Relaxed point defects in Zn2Ga2O5 (R3m)

Each is one defect in a periodic cell, named by the atoms that it adds and removes. Nearby atoms may have rearranged, and its site needn't be the most stable one. Unless it was free, the lattice is the bulk crystal's, which may come from another functional.

N in place of one O atom (Ga18NO44Zn18, charge -1), relaxed in r2SCAN:
81
Lattice="-9.529 0 0 -4.7645 8.2523 0 -1.5882 -0.9169 -11.2117" pbc="T T T"
O -11.119 0.919 -10.524
O -7.946 0.913 -10.519
O -4.769 0.917 -10.524
O -12.706 3.669 -10.506
O -9.532 3.667 -10.503
O -6.356 3.661 -10.524
O -14.293 6.415 -10.524
O -11.118 6.417 -10.504
O -7.944 6.415 -10.527
Ga -11.113 0.915 -8.526
Ga -7.941 0.914 -8.525
Ga -4.763 0.918 -8.538
O -9.527 1.83 -8.518
O -6.355 1.829 -8.529
O -3.17 1.829 -8.527
Ga -12.702 3.668 -8.535
Ga -9.529 3.668 -8.531
Ga -6.35 3.665 -8.537
O -11.115 4.584 -8.511
O -7.936 4.585 -8.522
O -4.765 4.588 -8.526
Ga -14.291 6.419 -8.526
Ga -11.115 6.417 -8.532
Ga -7.938 6.417 -8.533
O -12.706 7.335 -8.517
O -9.524 7.336 -8.523
O -6.349 7.335 -8.532
O -11.118 0.915 -6.521
O -7.947 0.918 -6.519
O -4.768 0.93 -6.546
O -12.719 3.664 -6.544
O -9.53 3.671 -6.533
O -6.348 3.664 -6.545
O -14.299 6.424 -6.521
O -11.118 6.424 -6.534
O -7.942 6.421 -6.536
Zn -9.535 1.846 -5.82
Zn -6.355 1.837 -5.836
Zn -3.182 1.837 -5.835
Zn -11.129 4.585 -5.844
Zn -7.935 4.584 -5.843
Zn -4.77 4.586 -5.836
Zn -12.703 7.333 -5.82
Zn -9.531 7.349 -5.843
Zn -6.364 7.334 -5.816
O -9.53 1.84 -3.86
O -6.352 1.831 -3.886
O -3.184 1.832 -3.884
O -11.192 4.541 -3.912
O -7.87 4.542 -3.911
O -4.767 4.575 -3.885
O -12.698 7.325 -3.859
O -6.36 7.326 -3.858
O -9.526 7.412 -3.911
Ga -7.937 0.912 -2.915
Ga -4.767 0.911 -2.937
Ga -1.593 0.913 -2.913
Ga -9.526 3.713 -2.871
Ga -6.352 3.66 -2.937
Ga -3.179 3.661 -2.937
Ga -11.07 6.382 -2.87
Ga -7.985 6.383 -2.873
Ga -4.764 6.407 -2.914
O -9.526 -0.008 -1.958
O -6.358 0.028 -1.96
O -3.165 0.03 -1.961
O -11.14 2.72 -1.96
O -7.91 2.718 -1.959
O -4.763 2.743 -1.975
O -12.739 5.482 -1.959
N -9.527 5.494 -1.999
O -6.314 5.48 -1.96
Zn -9.532 5.502 -0.08
Zn -0.001 0 -0.002
Zn -4.774 2.745 -0.017
Zn -11.121 2.762 -0.007
Zn -7.944 2.762 -0.007
Zn -12.701 5.494 -0.006
Zn -6.366 5.493 -0.009
Zn -11.111 8.244 -0.007
Zn -7.954 8.246 -0.009

N in place of one O atom (Ga18NO44Zn18, charge +1), loosely relaxed in r2SCAN:
81
Lattice="-9.529 0 0 -4.7645 8.2523 0 -1.5882 -0.9169 -11.2117" pbc="T T T"
Zn -4.791 -0.895 -11.209
Zn -6.365 1.838 -11.207
Zn -3.216 1.84 -11.205
Zn -11.515 4.821 -11.185
O -11.141 0.932 -10.53
O -4.79 0.926 -10.501
O -8.005 0.995 -10.523
O -12.851 3.661 -10.497
O -6.444 3.68 -10.525
O -14.314 6.437 -10.506
O -7.968 6.423 -10.533
O -11.195 6.558 -10.492
O -9.577 2.015 -8.664
O -8.107 4.529 -8.652
O -11.077 4.571 -8.684
Ga -11.128 0.951 -8.55
Ga -7.997 0.987 -8.55
Ga -7.982 6.402 -8.55
Ga -4.784 0.917 -8.511
O -6.371 1.84 -8.512
O -3.199 1.848 -8.491
Ga -12.736 3.683 -8.523
Ga -6.426 3.677 -8.55
O -4.816 4.594 -8.494
Ga -14.334 6.435 -8.514
Ga -11.154 6.447 -8.516
O -9.555 7.335 -8.505
O -12.752 7.386 -8.467
O -6.399 7.354 -8.521
Ga -9.608 3.717 -8.005
O -11.086 0.949 -6.554
O -8.005 0.997 -6.555
O -6.407 3.684 -6.564
O -4.768 0.895 -6.497
O -12.649 3.709 -6.537
O -14.33 6.426 -6.516
O -11.134 6.389 -6.522
O -7.963 6.38 -6.547
O -9.568 3.701 -6.2
Zn -6.362 1.845 -5.862
Zn -3.179 1.847 -5.855
Zn -4.783 4.575 -5.881
Zn -12.739 7.384 -5.925
Zn -9.533 7.315 -5.8
Zn -6.391 7.355 -5.848
Zn -9.559 1.769 -5.692
Zn -7.862 4.638 -5.713
Zn -11.217 4.662 -5.625
O -6.25 1.758 -3.905
O -3.112 1.803 -3.889
O -4.641 4.523 -3.92
O -12.71 7.35 -3.937
O -6.336 7.314 -3.88
O -9.493 1.813 -3.79
O -7.802 4.506 -3.828
O -9.509 7.186 -3.794
O -10.987 4.649 -3.702
Ga -4.729 6.395 -2.952
Ga -11.221 6.489 -2.994
Ga -7.897 0.889 -2.917
Ga -4.691 0.865 -2.93
Ga -1.553 0.88 -2.892
Ga -6.24 3.601 -2.928
Ga -3.115 3.629 -2.882
Ga -9.389 3.602 -2.793
Ga -7.817 6.326 -2.821
O -6.329 -0.056 -1.972
O -9.486 -0.049 -1.963
O -3.128 -0.02 -1.958
O -7.791 2.595 -1.985
O -4.693 2.705 -1.96
O -12.671 5.525 -1.967
O -6.146 5.459 -2.006
O -11.095 2.701 -1.942
N -8.989 5.189 -1.592
O -8.189 4.741 -0.328
Zn -6.387 5.543 -0.058
Zn -0.026 0.012 -0.006
Zn -6.441 0.098 -0.014
Zn -8.007 2.779 -0.041
Zn -3.298 5.535 -0.011

N in place of one O atom (Ga18NO44Zn18, charge +3, atomic moments summing to 1.6 μB), loosely relaxed in r2SCAN:
81
Lattice="-9.529 0 0 -4.7645 8.2523 0 -1.5882 -0.9169 -11.2117" pbc="T T T"
Zn -14.292 4.591 -11.198
Zn -5.051 -0.751 -10.689
O -6.401 3.722 -10.553
O -11.15 0.924 -10.539
O -7.952 0.929 -10.529
O -4.795 1.061 -10.477
O -12.726 3.671 -10.516
O -9.551 3.679 -10.543
O -14.375 6.44 -10.549
O -11.257 6.374 -10.479
O -7.991 4.771 -8.701
O -6.537 7.278 -8.677
Ga -9.54 3.702 -8.556
Ga -6.41 3.74 -8.569
O -9.51 7.326 -8.619
Ga -11.155 0.892 -8.544
Ga -7.974 0.931 -8.539
O -9.574 1.849 -8.543
O -3.191 1.841 -8.495
O -6.391 1.886 -8.504
Ga -12.731 3.674 -8.512
O -11.144 4.592 -8.499
O -4.785 4.604 -8.547
Ga -14.382 6.44 -8.544
O -12.768 7.338 -8.511
Ga -4.795 0.981 -8.418
Ga -11.187 6.413 -8.412
Ga -8.001 6.448 -7.992
O -9.525 3.706 -6.578
O -6.402 3.745 -6.589
O -14.365 6.444 -6.552
O -11.142 0.867 -6.544
O -7.962 0.917 -6.548
O -4.786 0.905 -6.474
O -12.723 3.653 -6.492
O -11.098 6.449 -6.474
O -7.991 6.44 -6.188
Zn -9.554 1.853 -5.942
Zn -6.408 1.899 -5.934
Zn -4.781 4.602 -5.867
Zn -12.754 7.347 -5.855
Zn -3.165 1.823 -5.813
Zn -7.972 4.488 -5.766
Zn -11.133 4.576 -5.83
Zn -6.299 7.378 -5.701
Zn -9.632 7.406 -5.63
O -9.466 1.846 -3.955
O -6.351 1.849 -3.95
O -7.908 4.514 -3.857
O -4.71 4.548 -3.893
O -11.064 4.568 -3.861
O -12.638 7.301 -3.89
O -3.131 1.672 -3.786
O -6.338 7.334 -3.77
O -9.358 7.405 -3.69
Ga -7.891 0.905 -2.958
Ga -4.88 1.006 -3.032
Ga -1.393 0.967 -3.03
Ga -7.872 6.24 -2.984
Ga -9.494 3.637 -2.909
Ga -6.309 3.628 -2.931
Ga -3.123 3.651 -2.923
Ga -11.083 6.388 -2.868
Ga -4.67 6.366 -2.938
O -9.42 0.021 -2.028
O -6.314 0.02 -1.984
O -11.064 2.703 -1.987
O -7.906 2.71 -1.983
O -4.733 2.701 -1.99
O -6.293 5.403 -2.006
O -12.661 5.474 -1.957
O -9.471 5.473 -1.968
O -7.326 7.887 -1.477
N -6.688 7.533 -0.401
Zn -9.476 0.092 -0.081
Zn -6.4 5.42 -0.06
Zn -6.431 0.026 -0.016
Zn -7.959 2.75 -0.018
Zn -11.126 2.789 -0.018
Zn -4.818 2.802 -0.02
Zn -9.57 5.484 -0.004

N in place of one O atom (Ga18NO44Zn18, atomic moments summing to 0.7 μB), loosely relaxed in r2SCAN:
81
Lattice="-9.529 0 0 -4.7645 8.2523 0 -1.5882 -0.9169 -11.2117" pbc="T T T"
O -11.114 0.921 -10.556
O -14.29 6.418 -10.554
O -7.937 6.414 -10.553
O -7.934 0.909 -10.535
O -4.759 0.915 -10.537
O -12.703 3.674 -10.54
O -9.526 3.668 -10.541
O -6.351 3.664 -10.536
O -11.115 6.415 -10.539
Ga -11.108 0.942 -8.536
Ga -7.932 0.916 -8.539
Ga -4.752 0.917 -8.54
O -9.515 1.843 -8.542
O -6.342 1.834 -8.533
O -3.17 1.846 -8.542
Ga -12.695 3.672 -8.537
Ga -9.522 3.67 -8.539
Ga -6.344 3.67 -8.539
O -11.108 4.585 -8.533
O -7.938 4.579 -8.533
O -4.751 4.581 -8.539
Ga -14.272 6.412 -8.542
Ga -11.108 6.417 -8.54
Ga -7.95 6.409 -8.529
O -12.69 7.332 -8.529
O -9.528 7.334 -8.537
N -6.347 7.341 -8.535
O -11.11 0.933 -6.517
O -7.933 0.922 -6.536
O -4.751 0.923 -6.537
O -12.7 3.679 -6.533
O -9.523 3.673 -6.531
O -6.343 3.674 -6.536
O -14.292 6.426 -6.515
O -11.112 6.423 -6.531
O -7.94 6.42 -6.512
Zn -9.514 1.844 -5.838
Zn -6.343 1.84 -5.849
Zn -3.176 1.85 -5.838
Zn -11.11 4.592 -5.841
Zn -7.933 4.582 -5.84
Zn -4.761 4.591 -5.839
Zn -12.698 7.344 -5.842
Zn -9.532 7.347 -5.84
Zn -6.352 7.349 -5.843
O -9.518 1.83 -3.876
O -6.343 1.828 -3.883
O -3.172 1.831 -3.877
O -11.108 4.579 -3.878
O -7.93 4.576 -3.877
O -4.757 4.576 -3.877
O -12.698 7.331 -3.878
O -9.522 7.33 -3.878
O -6.346 7.332 -3.877
Ga -7.93 0.908 -2.93
Ga -4.755 0.906 -2.931
Ga -1.578 0.91 -2.93
Ga -9.517 3.659 -2.927
Ga -6.342 3.657 -2.93
Ga -3.166 3.659 -2.93
Ga -11.107 6.408 -2.932
Ga -7.93 6.41 -2.932
Ga -4.754 6.409 -2.931
O -9.521 -0.008 -1.983
O -6.341 -0.008 -1.98
O -3.165 -0.008 -1.978
O -11.106 2.744 -1.977
O -7.924 2.74 -1.976
O -4.753 2.74 -1.975
O -12.692 5.491 -1.979
O -9.516 5.492 -1.979
O -6.34 5.494 -1.98
Zn -9.529 0.003 -0.015
Zn -3.178 -0.001 -0.012
Zn -7.931 2.749 -0.008
Zn -4.762 2.746 -0.009
Zn -11.12 2.759 -0.01
Zn -9.527 5.499 -0.015
Zn -6.351 5.496 -0.016
Zn -3.179 5.497 -0.014
Zn -11.112 8.249 -0.018

N in place of one O atom (Ga18NO44Zn18, charge +2, atomic moments summing to 0.8 μB), loosely relaxed in r2SCAN:
81
Lattice="-9.529 0 0 -4.7645 8.2523 0 -1.5882 -0.9169 -11.2117" pbc="T T T"
Zn -6.356 1.843 -11.203
Zn -3.218 1.814 -11.205
Zn -11.389 4.748 -10.904
O -11.143 0.921 -10.53
O -4.793 0.927 -10.493
O -7.982 0.977 -10.525
O -12.826 3.636 -10.497
O -6.423 3.683 -10.529
O -14.299 6.434 -10.514
O -7.967 6.432 -10.529
O -11.155 6.548 -10.493
O -9.576 2.012 -8.68
O -8.109 4.527 -8.668
O -11.068 4.562 -8.693
Ga -11.123 0.946 -8.545
Ga -4.785 0.92 -8.498
Ga -7.996 0.986 -8.549
O -6.371 1.849 -8.507
O -3.196 1.843 -8.496
Ga -12.739 3.672 -8.472
Ga -6.428 3.687 -8.542
O -4.809 4.584 -8.503
Ga -14.321 6.431 -8.524
Ga -7.972 6.394 -8.539
Ga -11.139 6.451 -8.468
O -9.543 7.336 -8.5
O -6.39 7.347 -8.524
O -12.732 7.381 -8.482
Ga -9.589 3.702 -8.005
O -11.1 0.947 -6.559
O -8 0.989 -6.564
O -4.772 0.896 -6.487
O -12.659 3.701 -6.513
O -6.417 3.694 -6.548
O -14.322 6.419 -6.531
O -11.125 6.386 -6.501
O -7.963 6.372 -6.539
O -9.567 3.696 -6.199
Zn -6.367 1.848 -5.866
Zn -4.791 4.581 -5.871
Zn -12.739 7.381 -5.945
Zn -6.382 7.35 -5.883
Zn -3.183 1.838 -5.835
Zn -9.519 7.317 -5.795
Zn -9.561 1.76 -5.721
Zn -7.878 4.633 -5.686
Zn -11.21 4.647 -5.623
O -12.715 7.354 -3.953
O -6.278 1.778 -3.901
O -3.129 1.816 -3.874
O -4.669 4.536 -3.907
O -6.335 7.329 -3.902
O -9.509 1.805 -3.812
O -7.874 4.547 -3.77
O -9.51 7.189 -3.784
O -10.98 4.653 -3.693
Ga -4.729 6.404 -2.957
Ga -11.241 6.506 -3.026
Ga -7.907 0.885 -2.926
Ga -4.713 0.889 -2.931
Ga -1.564 0.886 -2.907
Ga -6.252 3.606 -2.931
Ga -3.137 3.637 -2.878
Ga -7.805 6.413 -2.875
Ga -9.452 3.55 -2.83
O -6.331 -0.055 -1.978
O -9.497 -0.043 -1.974
O -3.133 -0.014 -1.964
O -7.828 2.602 -1.992
O -4.713 2.717 -1.955
O -12.669 5.53 -1.973
O -6.18 5.49 -2.015
O -11.101 2.706 -1.944
N -8.886 5.122 -1.545
O -8.171 4.722 -0.391
Zn -7.991 2.68 -0.052
Zn -6.308 5.587 -0.072
Zn -3.183 0.041 -0.002
Zn -0.015 -0.001 -0.013
Zn -6.408 0.072 -0.016
Zn -3.259 5.532 -0.013
